Relaxed structures: P63/m Nb3Te4(11-20) on P21/m V2O5(001)

1 cell of Nb3Te4(11-20) on 3 of V2O5(001), with [0001] along [010]; the film is strained by +0.7% and −2.7% in the plane and +1.0% along its normal. The learned potential PET-MAD placed the film on the substrate, for up to three pairs of terminations. DFT then relaxed up to 6 Å on each side of the interface, with the rest of the substrate held and the rest of the film rigid, and the same atoms of each slab alone.

The interface (18 Nb, 90 O, 24 Te and 36 V atoms), relaxed in r2SCAN+rVV10:
168
Lattice="3.549 0 0 0 18.7446 0 0 0 51.2" pbc="T T F"
O 2.665 1.88 6.582
O 2.665 8.128 6.582
O 2.665 14.377 6.582
O 2.66 5.883 7.964
O 2.66 12.131 7.964
O 2.66 18.38 7.964
V 2.663 1.484 8.086
V 2.663 7.732 8.086
V 2.663 13.981 8.086
O 0.885 1.509 8.699
O 0.885 7.757 8.699
O 0.885 14.005 8.699
O 2.659 3.382 8.828
O 2.659 9.631 8.828
O 2.659 15.879 8.828
V 2.659 4.907 9.384
V 2.659 11.155 9.384
V 2.659 17.404 9.384
O 0.885 5.21 9.845
O 0.885 11.458 9.845
O 0.885 17.706 9.845
O 2.659 0.82 10.327
O 2.659 7.068 10.327
O 2.659 13.316 10.327
V 0.884 1.134 10.773
V 0.884 7.382 10.773
V 0.884 13.63 10.773
O 0.885 2.663 11.301
O 0.885 8.911 11.301
O 0.885 15.16 11.301
O 2.659 4.529 11.473
O 2.659 10.778 11.473
O 2.659 17.026 11.473
V 0.884 4.567 12.077
V 0.884 10.815 12.077
V 0.884 17.063 12.077
O 0.887 0.152 12.204
O 0.887 6.4 12.204
O 0.887 12.648 12.204
O 2.662 1.953 13.574
O 0.887 4.147 13.585
O 2.662 8.201 13.574
O 0.887 10.395 13.585
O 2.662 14.449 13.574
O 0.887 16.643 13.585
O 2.662 5.948 14.955
O 2.662 12.196 14.955
O 2.662 18.444 14.955
V 2.662 1.554 15.099
V 2.662 7.802 15.099
V 2.662 14.05 15.099
O 0.887 1.559 15.7
O 0.887 7.808 15.7
O 0.887 14.056 15.7
O 2.662 3.425 15.854
O 2.662 9.673 15.854
O 2.662 15.922 15.854
V 2.662 4.974 16.385
V 2.662 11.222 16.385
V 2.662 17.471 16.385
O 0.887 5.287 16.856
O 0.887 11.535 16.856
O 0.887 17.783 16.856
O 2.662 0.85 17.299
O 2.662 7.098 17.299
O 2.662 13.346 17.299
V 0.887 1.163 17.77
V 0.887 7.411 17.77
V 0.887 13.659 17.77
O 0.887 2.712 18.302
O 0.887 8.96 18.302
O 0.887 15.208 18.302
O 2.662 4.577 18.456
O 2.662 10.826 18.456
O 2.662 17.074 18.456
V 0.887 4.583 19.056
V 0.887 10.831 19.056
V 0.887 17.079 19.056
O 0.887 0.189 19.2
O 0.887 6.437 19.2
O 0.887 12.685 19.2
O 2.662 1.99 20.571
O 0.887 4.184 20.581
O 2.662 8.238 20.571
O 0.887 10.432 20.581
O 2.662 14.486 20.571
O 0.887 16.68 20.581
O 2.662 5.985 21.972
O 2.661 12.278 22.02
O 2.662 18.478 22.003
V 2.661 1.634 22.083
V 2.661 7.872 22.086
V 2.662 14.175 22.099
O 0.887 1.583 22.672
O 0.887 7.835 22.688
O 0.887 14.109 22.75
O 2.662 3.47 22.849
O 2.662 9.73 22.819
O 2.662 15.974 22.879
V 2.661 5.021 23.368
V 2.661 11.263 23.37
V 2.661 17.53 23.406
O 0.887 5.345 23.873
O 0.887 11.541 23.94
O 0.887 17.803 23.947
O 2.662 0.897 24.313
O 2.661 7.148 24.324
O 2.661 13.387 24.427
V 0.887 1.253 24.676
V 0.887 13.764 24.728
V 0.887 7.335 24.771
O 0.887 2.784 25.224
O 0.887 8.926 25.358
O 2.661 10.807 25.418
O 0.887 15.238 25.389
O 2.661 4.618 25.477
O 2.662 17.172 25.523
V 0.887 10.678 25.853
V 0.887 4.546 26.045
V 0.886 17.319 26.062
O 0.887 0.326 26.205
O 0.887 6.432 26.225
O 0.887 12.67 26.299
O 0.886 4.089 27.555
O 0.887 10.561 27.56
O 0.887 16.992 27.704
Te 2.662 14.61 28.097
Nb 0.887 12.461 28.259
Te 2.661 6.226 29.121
Nb 0.888 16.351 29.669
Te 2.661 11.37 30.17
Te 2.662 18.514 30.192
Nb 2.661 8.515 30.492
Nb 0.887 6.433 31.294
Te 0.887 3.227 31.379
Te 0.888 14.363 31.575
Nb 2.662 16.451 32.063
Te 0.886 8.899 32.574
Nb 2.662 1.64 32.833
Te 2.661 5.731 33.507
Te 0.888 18.197 33.523
Nb 0.886 3.532 34.182
Te 2.662 15.067 34.661
Nb 0.886 7.354 35.088
Te 2.661 2.001 35.653
Te 2.662 9.375 35.735
Nb 2.665 17.675 35.758
Nb 0.888 15.582 36.734
Te 0.885 5.118 36.756
Te 0.888 12.502 36.844
Nb 2.659 7.141 37.408
Te 0.888 18.182 37.835
Nb 2.664 10.966 38.315
Te 0.889 8.763 38.999
Te 2.665 15.079 38.974
Nb 0.886 12.895 39.642
Te 2.663 5.418 39.939
Nb 0.887 16.846 40.427
Te 2.661 0.274 40.858
Te 2.661 11.336 41.101
Nb 2.663 7.957 41.16
Nb 0.888 5.912 41.97
Te 0.887 14.766 42.334
Nb 2.66 16.887 42.658
Te 0.891 3.29 43.156
Te 0.889 8.311 43.279
Nb 2.667 1.188 43.404
Te 0.89 18.165 44.676

The strained slab of P63/m Nb3Te4(11-20) alone (18 Nb and 24 Te atoms), relaxed in r2SCAN+rVV10:
42
Lattice="3.549 0 0 0 18.7446 0 0 0 30.24" pbc="T T F"
Te 2.663 14.865 6.776
Te 2.661 5.979 7.97
Nb 0.888 13.082 7.953
Te 2.663 10.973 8.125
Nb 0.888 16.248 8.732
Te 2.662 18.365 9.051
Nb 2.661 8.321 9.31
Nb 0.887 6.27 10.13
Te 0.887 3.074 10.268
Te 0.888 14.058 10.467
Nb 2.662 16.224 10.905
Te 0.887 8.791 11.362
Nb 2.662 1.502 11.736
Te 2.661 5.609 12.369
Te 0.888 18.043 12.387
Nb 0.886 3.405 13.056
Te 2.662 14.941 13.535
Nb 0.886 7.228 13.962
Te 2.661 1.875 14.527
Te 2.662 9.249 14.609
Nb 2.665 17.549 14.632
Te 0.885 4.992 15.63
Nb 0.889 15.456 15.608
Te 0.888 12.376 15.718
Nb 2.66 7.015 16.282
Te 0.888 18.056 16.709
Nb 2.664 10.84 17.189
Te 2.665 14.953 17.848
Te 0.889 8.637 17.873
Nb 0.886 12.769 18.516
Te 2.663 5.292 18.813
Nb 0.887 16.72 19.301
Te 2.661 0.148 19.732
Nb 2.663 7.831 20.035
Te 2.661 11.21 19.975
Nb 0.889 5.786 20.844
Te 0.887 14.64 21.208
Nb 2.661 16.761 21.532
Te 0.892 3.164 22.03
Te 0.889 8.185 22.153
Nb 2.667 1.062 22.278
Te 0.89 18.039 23.55
